Relaxed surfaces of KInPd2Ge (P4/nmm)

Miller indices refer to the conventional cell with roughly a = 4.4 Å, c = 12.0 Å. A slab's termination, or an adsorbate's site, needn't be the most stable one. Unless it was free, the lattice is the bulk crystal's, which may come from another functional.

A (001) slab (2 Ge, 2 In, 2 K and 4 Pd atoms), relaxed in r2SCAN+rVV10:
10
Lattice="4.5578 0 0 0 4.5578 0 0 0 23.7709" pbc="T T F"
K 3.418 3.418 7.728
Ge 1.139 1.139 9.093
Pd 3.418 1.139 10.244
Pd 1.139 3.418 10.244
In 3.418 3.418 11.736
In 1.139 1.139 12.035
Pd 3.418 1.139 13.527
Pd 1.139 3.418 13.527
Ge 3.418 3.418 14.678
K 1.139 1.139 16.043
